Relaxed structures from a DFT study of these cases:
- an O vacancy near the interface of amorphous Al2O3 on amorphous InGa3Zn2O8
- an O vacancy with added 2 H near the interface of amorphous Al2O3 on amorphous InGa3Zn2O8

They can include metastable forms and reference structures, such as a clean host or a free molecule. Learned potentials proposed many of the starting structures, and made any amorphous part.

A periodic cell (Al52Ga30H2In10O157Zn20, charge +4), relaxed in r2SCAN:
271
Lattice="11 0 0 0 11 0 0 0 25.3497" pbc="T T T"
Al 0.357 0.828 0.102
Ga 8.185 3.83 0.229
O 7.733 9.454 0.231
H 8.652 6.264 0.299
O 10.846 10.008 0.347
O 5.425 7.053 0.392
In 2.451 3.72 0.569
Zn 3.523 0.551 0.701
Zn 7.13 0.327 0.76
O 8.903 5.635 1.012
Ga 3.321 7.126 1.023
Ga 5.45 5.194 1.058
O 1.523 7.626 1.089
O 5.704 3.222 1.239
Ga 9.329 9.401 1.188
O 3.594 5.279 1.313
In 0.074 6.257 1.468
Zn 1.29 9.49 1.531
O 3.136 9.952 1.636
O 3.012 2.124 1.729
O 8.87 3.066 1.701
O 0.226 1.085 1.894
Zn 10.755 2.912 1.883
O 0.851 4.436 2.22
O 9.748 7.866 2.208
O 5.959 0.358 2.297
O 8.702 10.788 2.26
Ga 5.839 2.128 2.682
O 3.85 7.709 2.74
O 5.986 5.648 2.812
Zn 8.146 6.516 2.902
O 7.124 8.144 2.922
Ga 10.154 0.406 3.29
Ga 3.662 9.756 3.377
Ga 2.766 1.951 3.519
Zn 8.525 3.696 3.454
Ga 5.533 7.453 3.5
O 0.257 9.833 3.501
In 7.098 10.133 3.632
O 0.732 6.667 3.663
O 7.157 2.431 3.937
O 4.521 2.64 3.916
Ga 10.591 8.124 3.93
Zn 4.733 4.691 3.955
O 2.838 0.27 4.13
Ga 1.206 4.733 4.058
O 9.87 1.985 4.296
O 8.624 5.339 4.324
Zn 2.614 7.081 4.264
O 5.246 9.501 4.308
O 1.639 2.903 4.551
O 2.978 5.216 4.607
O 8.666 10.732 4.917
O 2.783 8.827 4.982
Zn 1.481 10.325 5.063
Ga 8.19 1.545 5.26
O 5.066 7.152 5.268
Ga 5.41 2.462 5.588
O 5.861 4.273 5.623
O 9.873 7.996 5.565
O 0.402 4.706 5.758
O 6.494 1.014 5.968
Zn 10.566 2.933 5.951
Ga 4.404 8.778 6.025
In 7.728 5.044 6.28
O 8.598 2.895 6.525
In 2.317 3.853 6.537
Zn 4.72 5.78 6.522
Zn 10.672 6.364 6.55
O 0.44 10.318 6.62
O 3.964 2.469 6.728
In 9.084 9.614 6.712
O 4.408 10.414 6.945
O 7.047 9.182 7.151
O 1.291 7.12 7.305
O 0.879 2.451 7.43
Ga 6.178 10.783 7.403
O 9.171 5.739 7.5
O 3.425 5.118 7.714
O 6.272 5.975 7.7
Ga 0.795 8.777 7.717
Zn 1.455 0.564 7.758
O 4.134 8.053 7.855
O 8.877 0.292 8.087
Ga 4.408 1.998 8.441
O 10.075 8.835 8.44
In 8.045 2.234 8.543
O 6.109 1.257 8.601
Zn 2.764 6.713 8.637
Ga 3.788 9.834 8.705
In 6.164 7.861 8.755
O 1.931 9.667 8.799
O 3.139 0.8 8.895
Ga 5.598 4.859 9.116
Ga 0.401 2.762 9.237
O 7.22 4.026 9.244
Zn 8.864 5.13 9.287
O 9.685 3.247 9.526
O 5.528 9.827 9.472
O 4.531 3.375 9.642
O 0.256 0.92 9.739
O 1.642 4.011 9.783
Ga 9.608 10.971 9.792
Ga 9.475 7.961 9.926
O 4.926 6.344 9.99
O 7.743 7.422 10.007
Zn 1.912 0.138 10.376
O 10.03 6.286 10.409
Zn 6.329 0.298 10.505
O 2.036 7.017 10.492
O 8.22 1.047 10.556
Ga 3.107 3.435 10.802
O 9.838 9.52 10.979
In 0.763 5.47 11.13
O 3.076 9.839 11.163
O 2.503 1.834 11.502
In 9.178 2.625 11.66
Zn 7.928 6.343 11.731
Ga 4.558 6.384 11.779
Ga 2.233 8.346 11.774
O 5.393 1.081 12.005
O 0.041 3.573 11.953
O 3.586 4.737 12.029
O 8.283 4.499 12.166
Zn 3.759 0.212 12.401
O 6.169 6.894 12.486
O 10.37 1.136 12.824
Ga 1.15 1.614 12.793
Ga 9.932 9.144 12.829
O 3.536 7.524 12.86
O 0.725 8.386 12.947
O 8.601 7.852 12.976
O 0.719 5.691 13.254
O 2.087 0.098 13.407
Ga 6.251 1.901 13.371
O 8.098 2.164 13.621
Ga 6.851 8.274 13.552
O 6.038 3.706 13.677
Al 0.13 4.106 13.655
Zn 4.157 4.162 13.743
O 6.634 10.064 13.749
Al 7.88 4.118 13.84
O 1.36 2.907 14.06
Al 0.819 7.116 14.231
O 9.786 10.067 14.417
Ga 9.532 0.98 14.57
O 9.64 4.103 14.601
Al 3.821 7.516 14.646
O 7.57 5.616 14.835
O 4.292 5.755 14.981
Al 2.164 10.508 15.034
O 5.595 1.4 15.085
O 5.821 7.665 15.108
O 3.495 9.277 15.054
O 2.207 6.842 15.243
O 10.463 7.321 15.301
Al 6.559 10.887 15.274
O 3.381 3.482 15.492
Al 5.944 5.857 15.634
Al 8.909 6.522 15.651
Al 1.583 2.547 15.816
O 8.145 0.428 15.879
O 10.655 1.944 15.905
Al 2.666 5.185 15.894
Al 10.068 9.029 15.904
O 0.845 9.688 15.908
O 2.435 0.979 15.976
O 8.362 8.226 16.008
Al 4.914 2.764 16.11
O 0.969 4.318 16.162
Al 9.986 3.628 16.372
O 5.919 4.199 16.489
O 5.873 9.861 16.515
Al 6.721 8.271 16.708
Al 4.225 9.327 16.674
O 8.25 2.954 16.923
O 9.164 5.265 16.938
O 6.825 6.44 17.209
Al 7.473 4.51 17.298
O 4.3 7.706 17.271
Al 8.133 1.288 17.416
O 4.488 2.021 17.616
Al 1.385 9.672 17.596
O 3.139 10.233 17.609
O 2.808 5.331 17.66
Al 2.903 1.051 17.84
O 1.728 2.529 17.785
O 10.302 9.111 17.871
O 1.577 8.027 18.118
O 10.483 3.491 18.231
Al 1.31 4.346 18.192
Al 3.017 6.997 18.216
O 6.717 0.709 18.349
O 9.545 0.826 18.382
O 7.109 8.667 18.436
O 1.106 0.188 18.481
Al 0.113 1.793 18.458
O 0.299 5.79 18.578
Al 10.95 7.516 18.793
Al 9.648 5.113 18.889
Al 7.445 6.95 18.889
O 7.732 4.837 19.048
O 9.196 6.956 19.147
Al 9.644 10.23 19.137
Al 5.308 1.661 19.153
Al 6.644 10.16 19.342
O 3.655 0.934 19.62
O 3.101 6.808 19.982
O 6.081 3.065 20.106
O 1.818 4.142 20.069
O 6.172 6.503 20.114
O 0.545 1.731 20.237
O 8.206 10.27 20.207
Al 1.211 0.053 20.333
O 5.359 9.299 20.289
Al 6.517 4.776 20.435
O 10.759 10.004 20.444
O 0.535 7.586 20.528
O 2.506 9.764 20.487
O 5.878 0.624 20.671
O 9.919 4.803 20.678
Al 4.137 10.576 20.734
Al 2.89 5.302 20.849
Al 2.328 8.084 21.102
Al 1.188 2.964 21.247
Al 0.011 6.083 21.312
Al 5.605 7.747 21.267
Al 6.584 2.022 21.473
O 4.286 4.544 21.527
O 7.361 8.265 21.905
Al 8.01 9.896 21.881
O 8.303 2.281 22.006
O 7.487 4.814 21.996
O 3.918 8.104 21.994
Al 9.159 3.94 22.079
O 1.681 5.811 22.126
Al 0.154 9.467 22.116
O 1.06 0.014 22.226
O 2.543 2.35 22.308
O 0.001 3.488 22.456
O 3.993 10.98 22.553
Al 4.034 3.277 22.683
O 10.04 6.526 22.702
O 5.587 6.61 22.849
O 1.307 8.322 22.804
O 9.488 9.328 22.779
O 5.625 2.463 22.89
Al 8.774 7.655 22.889
O 7.203 0.063 22.999
Al 2.407 0.69 23.068
Al 6.859 5.638 23.443
Al 8.323 1.44 23.566
Al 4.414 7.667 23.607
Al 5.424 10.787 23.588
Al 1.504 6.761 23.676
O 9.185 3.969 24.007
Al 10.961 3.991 24.125
O 5.439 9.084 24.114
H 9.858 10.843 24.056
O 9.859 0.808 24.215
O 7.806 7.025 24.256
O 3.958 3.416 24.452
O 3.071 7.031 24.464
O 0.754 5.47 24.745
O 1.992 0.58 24.751
Al 5.612 2.627 24.812
O 6.564 4.584 24.834
O 5.184 0.815 24.996
O 7.438 2.033 24.955
Al 6.638 8.174 25.108
O 0.563 2.782 25.25

A periodic cell (Al52Ga30H2In10O157Zn20, charge +4), relaxed in r2SCAN:
271
Lattice="11 0 0 0 11 0 0 0 25.3497" pbc="T T T"
O 7.674 9.357 0.192
H 7.946 6.179 0.284
O 10.852 9.675 0.304
Ga 7.947 3.763 0.364
O 5.418 7.142 0.474
Zn 7.066 0.239 0.589
Zn 3.495 0.514 0.643
In 2.646 3.694 0.64
Ga 3.498 7.16 1.038
Ga 5.669 5.301 1.117
O 7.764 5.605 1.057
Ga 9.268 9.194 1.141
O 1.689 7.583 1.181
O 6.018 3.294 1.256
O 3.766 5.286 1.279
O 9.233 3.479 1.618
In 0.294 6.189 1.591
Zn 1.325 9.423 1.639
O 3.177 9.923 1.629
O 0.243 0.908 1.744
Zn 10.989 2.781 1.66
O 3.183 2.072 1.777
O 9.749 7.607 2.144
O 8.778 10.616 2.226
O 6.066 0.364 2.257
O 1.009 4.345 2.302
Ga 5.976 2.125 2.678
O 3.905 7.723 2.821
O 5.946 5.693 2.97
Zn 8.056 6.373 2.966
O 7.225 8.112 3.1
Ga 10.202 0.316 3.21
Ga 3.702 9.717 3.375
Zn 8.83 3.617 3.463
O 0.259 9.7 3.46
Ga 2.885 1.9 3.561
Ga 5.582 7.493 3.611
In 7.145 10.132 3.609
O 0.779 6.606 3.736
O 7.366 2.408 3.841
O 4.65 2.59 3.937
Ga 10.541 8.002 3.917
Zn 4.758 4.646 4.003
O 2.818 0.205 4.114
Ga 1.297 4.646 4.127
O 10.005 1.9 4.246
Zn 2.662 7.057 4.313
O 5.278 9.539 4.336
O 8.727 5.27 4.368
O 1.778 2.842 4.632
O 3.039 5.195 4.701
O 8.716 10.704 4.915
O 2.799 8.805 5.038
Zn 1.458 10.249 5.033
Ga 8.276 1.517 5.222
O 5.084 7.199 5.362
Ga 5.447 2.441 5.648
O 9.911 7.946 5.586
O 5.931 4.229 5.672
O 0.479 4.631 5.818
O 6.563 1.017 5.941
Zn 10.683 2.823 5.943
Ga 4.399 8.803 6.075
In 7.81 4.994 6.295
O 8.712 2.831 6.503
Zn 4.796 5.768 6.529
In 2.388 3.834 6.628
Zn 10.733 6.314 6.567
O 0.461 10.278 6.617
In 9.143 9.594 6.713
O 4.013 2.433 6.784
O 4.456 10.428 6.994
O 7.106 9.185 7.184
O 1.355 7.071 7.332
Ga 6.24 10.783 7.363
O 0.954 2.381 7.465
O 9.236 5.7 7.525
Zn 1.544 0.508 7.74
O 6.341 5.99 7.707
Ga 0.847 8.736 7.713
O 3.556 5.086 7.783
O 4.16 8.074 7.913
O 8.942 0.266 8.109
O 10.129 8.784 8.435
Ga 4.478 1.961 8.497
In 8.101 2.204 8.52
O 6.175 1.214 8.598
Zn 2.846 6.705 8.657
In 6.207 7.859 8.766
O 1.963 9.688 8.77
Ga 3.843 9.834 8.777
O 3.2 0.781 8.958
Ga 5.605 4.846 9.08
O 7.238 3.996 9.168
Ga 0.43 2.725 9.251
Zn 8.882 5.108 9.303
O 9.714 3.228 9.526
O 5.562 9.783 9.561
O 4.594 3.34 9.692
O 0.267 0.917 9.819
O 1.677 3.985 9.769
Ga 9.632 10.96 9.824
Ga 9.521 7.936 9.922
O 4.965 6.327 9.996
O 7.786 7.417 10.021
Zn 1.919 0.127 10.384
O 10.062 6.263 10.429
Zn 6.378 0.264 10.528
O 2.078 7.016 10.497
O 8.242 1.036 10.574
Ga 3.138 3.416 10.802
O 9.861 9.498 10.99
In 0.812 5.457 11.114
O 3.09 9.836 11.163
O 2.524 1.831 11.525
In 9.19 2.632 11.648
Zn 7.936 6.351 11.722
Ga 4.563 6.391 11.773
Ga 2.252 8.345 11.779
O 0.05 3.586 11.946
O 5.404 1.078 11.997
O 3.573 4.75 12.015
O 8.268 4.501 12.139
Zn 3.763 0.22 12.402
O 6.176 6.901 12.484
O 10.368 1.145 12.828
Ga 1.153 1.606 12.79
Ga 9.948 9.139 12.841
O 3.545 7.528 12.877
O 0.744 8.389 12.942
O 8.616 7.846 13.009
O 0.793 5.686 13.249
Ga 6.254 1.921 13.349
O 2.084 0.094 13.42
Ga 6.852 8.287 13.529
O 8.1 2.192 13.61
Al 0.152 4.12 13.644
O 6.03 3.722 13.669
Zn 4.149 4.174 13.72
O 6.658 10.075 13.734
Al 7.879 4.127 13.816
O 1.357 2.901 14.051
Al 0.852 7.119 14.212
O 9.861 10.077 14.434
Ga 9.542 0.993 14.563
O 9.646 4.155 14.569
Al 3.829 7.543 14.668
O 7.569 5.616 14.829
O 4.279 5.769 14.967
O 5.591 1.415 15.063
O 5.825 7.679 15.095
O 3.516 9.316 15.05
Al 2.169 10.522 15.053
O 2.206 6.877 15.279
O 10.491 7.326 15.269
Al 6.56 10.908 15.252
O 3.37 3.493 15.464
Al 5.936 5.874 15.604
Al 8.931 6.541 15.585
O 8.148 0.459 15.84
Al 1.562 2.564 15.81
Al 2.64 5.179 15.846
O 10.655 1.977 15.9
Al 10.115 9.018 15.903
O 2.405 1.001 15.997
O 8.395 8.237 15.985
O 0.91 9.632 15.974
Al 4.917 2.792 16.077
O 0.937 4.348 16.105
Al 10.008 3.682 16.333
O 5.917 4.226 16.464
O 5.887 9.868 16.493
Al 6.761 8.29 16.671
Al 4.233 9.367 16.673
O 8.272 3.01 16.867
O 9.189 5.334 16.921
Al 7.486 4.563 17.233
O 6.815 6.468 17.179
O 4.215 7.72 17.208
Al 8.117 1.344 17.365
O 4.493 2.079 17.588
O 2.756 5.308 17.614
O 3.169 10.288 17.625
Al 1.43 9.731 17.664
O 1.713 2.595 17.8
Al 2.905 1.13 17.858
O 10.295 9.1 17.854
Al 3 6.94 18.149
O 10.5 3.569 18.197
Al 1.276 4.39 18.231
O 6.706 0.75 18.269
O 9.522 0.867 18.334
Al 0.084 1.841 18.448
O 7.087 8.68 18.409
O 1.078 0.261 18.47
O 1.647 8.151 18.483
O 0.307 5.921 18.632
Al 9.639 5.167 18.853
Al 7.399 6.962 18.879
Al 10.864 7.623 18.913
O 7.74 4.869 18.985
Al 5.325 1.725 19.133
Al 9.542 10.26 19.067
O 9.157 7.009 19.231
Al 6.565 10.197 19.292
O 3.632 1.083 19.595
O 3.14 6.681 19.905
O 6.067 6.442 20.009
O 5.194 9.286 20.126
O 6.152 3.005 20.156
O 1.698 4.237 20.165
O 8.136 10.298 20.15
Al 1.077 0.072 20.337
O 0.434 1.754 20.267
O 2.469 9.919 20.323
O 10.688 9.946 20.322
Al 6.542 4.723 20.352
O 5.826 0.575 20.537
Al 2.376 8.186 20.526
O 9.931 4.747 20.569
Al 4.098 10.683 20.649
O 0.536 7.689 20.808
Al 2.846 5.316 20.991
Al 5.466 7.744 21.103
Al 1.065 2.991 21.293
Al 0.026 5.955 21.361
Al 6.683 1.812 21.556
O 4.164 4.435 21.625
O 7.172 8.236 21.717
O 3.628 8.191 21.824
Al 7.902 9.863 21.824
O 7.395 4.931 21.93
Al 0.005 9.252 21.993
O 8.333 2.428 22.052
Al 9.104 4.202 22.091
O 0.987 10.77 22.183
O 2.381 2.245 22.299
O 1.637 5.896 22.261
O 10.971 3.706 22.5
O 9.724 6.214 22.539
O 3.9 10.988 22.476
O 9.33 9.094 22.568
O 7.019 0.082 22.74
Al 3.941 3.082 22.669
O 5.323 6.682 22.683
Al 8.546 7.482 22.67
O 5.541 2.29 22.826
Al 2.276 0.573 23.031
Al 6.527 5.621 23.312
Al 4.205 7.823 23.405
O 0.693 8.328 23.469
Al 5.375 10.868 23.472
Al 8.758 1.957 23.72
Al 1.454 6.753 23.849
O 5.32 9.117 23.987
O 9.135 3.811 24.12
O 7.558 6.971 24.076
Al 10.929 4.05 24.223
O 10.016 0.989 24.269
H 0.415 8.821 24.296
O 3.925 3.202 24.436
O 3.059 7.101 24.45
O 6.319 4.45 24.576
O 1.935 0.394 24.724
Al 5.642 2.619 24.706
O 0.464 5.647 24.831
O 7.453 1.999 24.939
O 5.202 0.777 24.983
Al 6.519 8.193 24.958
O 0.852 2.99 25.22
Al 0.247 0.448 25.333

A periodic cell (Al52Ga30H2In10O157Zn20, charge +4), relaxed in r2SCAN:
271
Lattice="11 0 0 0 11 0 0 0 25.3497" pbc="T T T"
O 7.681 9.393 0.212
Ga 8.068 3.812 0.32
H 8.525 6.221 0.291
O 10.883 9.746 0.298
O 5.406 7.054 0.45
Zn 7.173 0.305 0.648
In 2.538 3.641 0.625
Zn 3.49 0.469 0.672
O 8.744 5.583 1.002
Ga 3.385 7.133 1.042
Ga 5.463 5.182 1.064
O 1.573 7.553 1.147
Ga 9.299 9.284 1.121
O 5.802 3.215 1.237
O 3.612 5.26 1.3
In 0.094 6.197 1.518
Zn 1.291 9.409 1.644
O 3.155 9.869 1.637
Zn 10.822 2.795 1.699
O 8.932 3.019 1.69
O 0.246 0.942 1.782
O 3.099 2.038 1.76
O 6.049 0.335 2.247
O 9.751 7.769 2.193
O 8.761 10.679 2.222
O 0.825 4.36 2.258
Ga 5.906 2.09 2.674
O 5.997 5.613 2.828
O 3.878 7.662 2.792
Zn 8.114 6.402 2.886
O 7.171 8.077 2.978
Ga 10.194 0.344 3.225
Ga 3.692 9.694 3.382
Ga 2.83 1.89 3.549
Zn 8.673 3.589 3.472
Ga 5.566 7.421 3.539
O 0.277 9.755 3.497
In 7.136 10.087 3.579
O 0.738 6.616 3.701
O 7.209 2.395 3.949
O 4.581 2.591 3.918
Ga 10.563 8.055 3.929
Zn 4.756 4.649 3.968
O 2.851 0.2 4.129
Ga 1.217 4.663 4.065
O 9.921 1.898 4.278
O 8.678 5.262 4.314
Zn 2.617 7.033 4.289
O 5.282 9.479 4.309
O 1.69 2.839 4.573
O 2.996 5.164 4.607
O 8.673 10.67 4.911
O 2.813 8.776 5.012
Zn 1.494 10.256 5.062
Ga 8.231 1.479 5.256
O 5.114 7.126 5.308
Ga 5.468 2.434 5.59
O 5.899 4.248 5.63
O 9.89 7.952 5.582
O 0.43 4.646 5.77
Zn 10.624 2.853 5.939
O 6.541 0.993 6.001
Ga 4.438 8.752 6.037
In 7.779 5.002 6.258
O 8.655 2.844 6.511
In 2.36 3.819 6.534
Zn 4.768 5.741 6.546
Zn 10.708 6.316 6.548
O 0.462 10.286 6.624
O 4.014 2.443 6.727
In 9.102 9.577 6.713
O 4.442 10.388 6.957
O 7.072 9.151 7.179
O 1.307 7.09 7.324
O 0.926 2.404 7.434
Ga 6.213 10.758 7.416
O 9.197 5.707 7.498
Zn 1.507 0.526 7.742
O 3.446 5.094 7.714
O 6.32 5.933 7.724
Ga 0.817 8.752 7.725
O 4.163 8.03 7.875
O 8.897 0.264 8.093
Ga 4.444 1.978 8.443
In 8.078 2.211 8.53
O 10.101 8.822 8.453
O 6.14 1.233 8.618
Zn 2.794 6.691 8.63
Ga 3.822 9.812 8.715
In 6.191 7.834 8.763
O 1.961 9.65 8.798
O 3.172 0.782 8.902
Ga 5.654 4.833 9.145
Ga 0.434 2.733 9.228
O 7.266 3.988 9.291
Zn 8.903 5.109 9.285
O 9.721 3.226 9.516
O 5.551 9.802 9.498
O 4.565 3.357 9.646
O 0.274 0.904 9.762
O 1.664 3.993 9.779
Ga 9.627 10.958 9.799
Ga 9.503 7.948 9.934
O 4.968 6.321 10.005
O 7.771 7.417 10.025
Zn 1.932 0.126 10.37
O 10.066 6.274 10.406
Zn 6.35 0.289 10.513
O 2.086 7.009 10.5
O 8.242 1.039 10.563
Ga 3.134 3.426 10.792
O 9.85 9.51 10.993
In 0.803 5.462 11.119
O 3.095 9.844 11.179
O 2.52 1.835 11.505
In 9.183 2.642 11.642
Zn 7.926 6.351 11.729
Ga 4.559 6.395 11.781
Ga 2.252 8.35 11.774
O 5.406 1.086 12.007
O 0.044 3.589 11.956
O 3.591 4.741 12.018
O 8.285 4.514 12.166
Zn 3.762 0.231 12.406
O 6.172 6.909 12.494
O 10.372 1.153 12.826
Ga 1.153 1.626 12.783
Ga 9.946 9.15 12.841
O 3.539 7.527 12.881
O 0.742 8.398 12.942
O 8.617 7.851 13.007
O 0.782 5.696 13.253
O 2.085 0.116 13.419
Ga 6.262 1.921 13.363
Ga 6.858 8.291 13.544
O 8.108 2.196 13.62
O 6.039 3.723 13.686
Al 0.148 4.128 13.653
Zn 4.158 4.176 13.728
O 6.666 10.081 13.75
Al 7.887 4.132 13.837
O 1.362 2.914 14.056
Al 0.851 7.13 14.216
O 9.847 10.085 14.434
Ga 9.548 1.002 14.566
O 9.651 4.164 14.593
Al 3.832 7.544 14.671
O 7.575 5.621 14.852
O 4.286 5.772 14.975
O 3.521 9.322 15.046
Al 2.175 10.533 15.044
O 5.602 1.419 15.079
O 5.832 7.683 15.109
O 2.21 6.88 15.278
O 10.495 7.336 15.282
Al 6.575 10.913 15.268
O 3.378 3.498 15.475
Al 5.94 5.878 15.624
Al 8.939 6.543 15.604
Al 1.571 2.569 15.813
O 8.16 0.47 15.858
O 10.663 1.984 15.908
Al 2.646 5.185 15.854
Al 10.108 9.032 15.907
O 2.42 1.005 15.996
O 8.395 8.238 15.996
O 0.904 9.655 15.957
Al 4.926 2.797 16.09
O 0.944 4.354 16.121
Al 10.017 3.687 16.354
O 5.924 4.231 16.486
O 5.9 9.873 16.507
Al 6.765 8.29 16.692
Al 4.245 9.372 16.666
O 8.28 3.022 16.896
O 9.2 5.343 16.95
O 6.821 6.469 17.208
O 4.227 7.727 17.207
Al 7.489 4.572 17.268
Al 8.13 1.352 17.384
O 4.504 2.082 17.604
O 2.763 5.324 17.62
Al 1.44 9.737 17.639
O 3.183 10.289 17.621
O 1.727 2.593 17.797
Al 2.918 1.126 17.857
O 10.284 9.123 17.858
Al 2.99 6.968 18.14
O 10.517 3.574 18.218
Al 1.296 4.389 18.241
O 6.72 0.754 18.293
O 9.539 0.883 18.353
O 1.621 8.144 18.4
O 7.097 8.683 18.43
O 1.103 0.257 18.467
Al 0.107 1.843 18.456
O 0.327 5.917 18.701
Al 9.651 5.171 18.876
Al 7.418 6.966 18.907
Al 10.887 7.64 18.897
O 7.746 4.881 19.024
Al 5.334 1.732 19.149
Al 9.562 10.277 19.087
O 9.183 7.021 19.245
Al 6.589 10.198 19.314
O 3.639 1.068 19.607
O 3.137 6.709 19.895
O 1.756 4.202 20.137
O 6.111 6.462 20.074
O 6.151 3.02 20.181
O 5.245 9.288 20.188
O 8.154 10.306 20.173
Al 1.134 0.065 20.326
O 0.488 1.746 20.264
O 2.518 9.882 20.337
O 10.714 9.981 20.336
Al 6.547 4.736 20.417
O 5.836 0.593 20.559
O 9.934 4.765 20.6
Al 2.429 8.17 20.628
Al 4.136 10.681 20.669
O 0.575 7.739 20.812
Al 2.858 5.322 20.952
Al 5.527 7.753 21.179
Al 1.132 2.977 21.28
Al 0.014 6.021 21.335
Al 6.662 1.833 21.58
O 4.197 4.487 21.602
O 7.217 8.267 21.796
O 3.709 8.133 21.888
Al 7.927 9.903 21.855
O 8.346 2.376 22.029
O 7.439 4.892 21.999
Al 0.041 9.294 22.005
Al 9.133 4.106 22.071
O 1.64 5.899 22.213
O 1.053 10.792 22.178
O 2.45 2.275 22.324
O 10.995 3.632 22.471
O 3.946 10.974 22.494
O 9.79 6.305 22.566
O 9.373 9.175 22.603
Al 3.984 3.166 22.692
Al 8.617 7.559 22.741
O 7.019 0.103 22.782
O 5.424 6.65 22.767
O 5.578 2.39 22.872
Al 2.334 0.591 23.038
Al 6.674 5.659 23.406
Al 4.271 7.751 23.485
O 0.734 8.336 23.471
Al 5.39 10.806 23.528
Al 8.711 1.885 23.709
Al 1.453 6.725 23.824
O 9.167 3.758 24.077
O 5.344 9.08 24.059
Al 10.958 3.977 24.179
O 7.669 7.015 24.16
O 9.972 0.943 24.284
H 0.491 8.845 24.297
O 3.958 3.336 24.459
O 3.049 7.067 24.463
O 1.96 0.428 24.722
Al 5.614 2.566 24.777
O 6.491 4.58 24.787
O 0.552 5.54 24.789
O 7.418 2.019 24.925
O 5.158 0.769 24.986
Al 6.551 8.167 25.05
O 0.746 2.864 25.24
Al 0.274 0.55 25.345
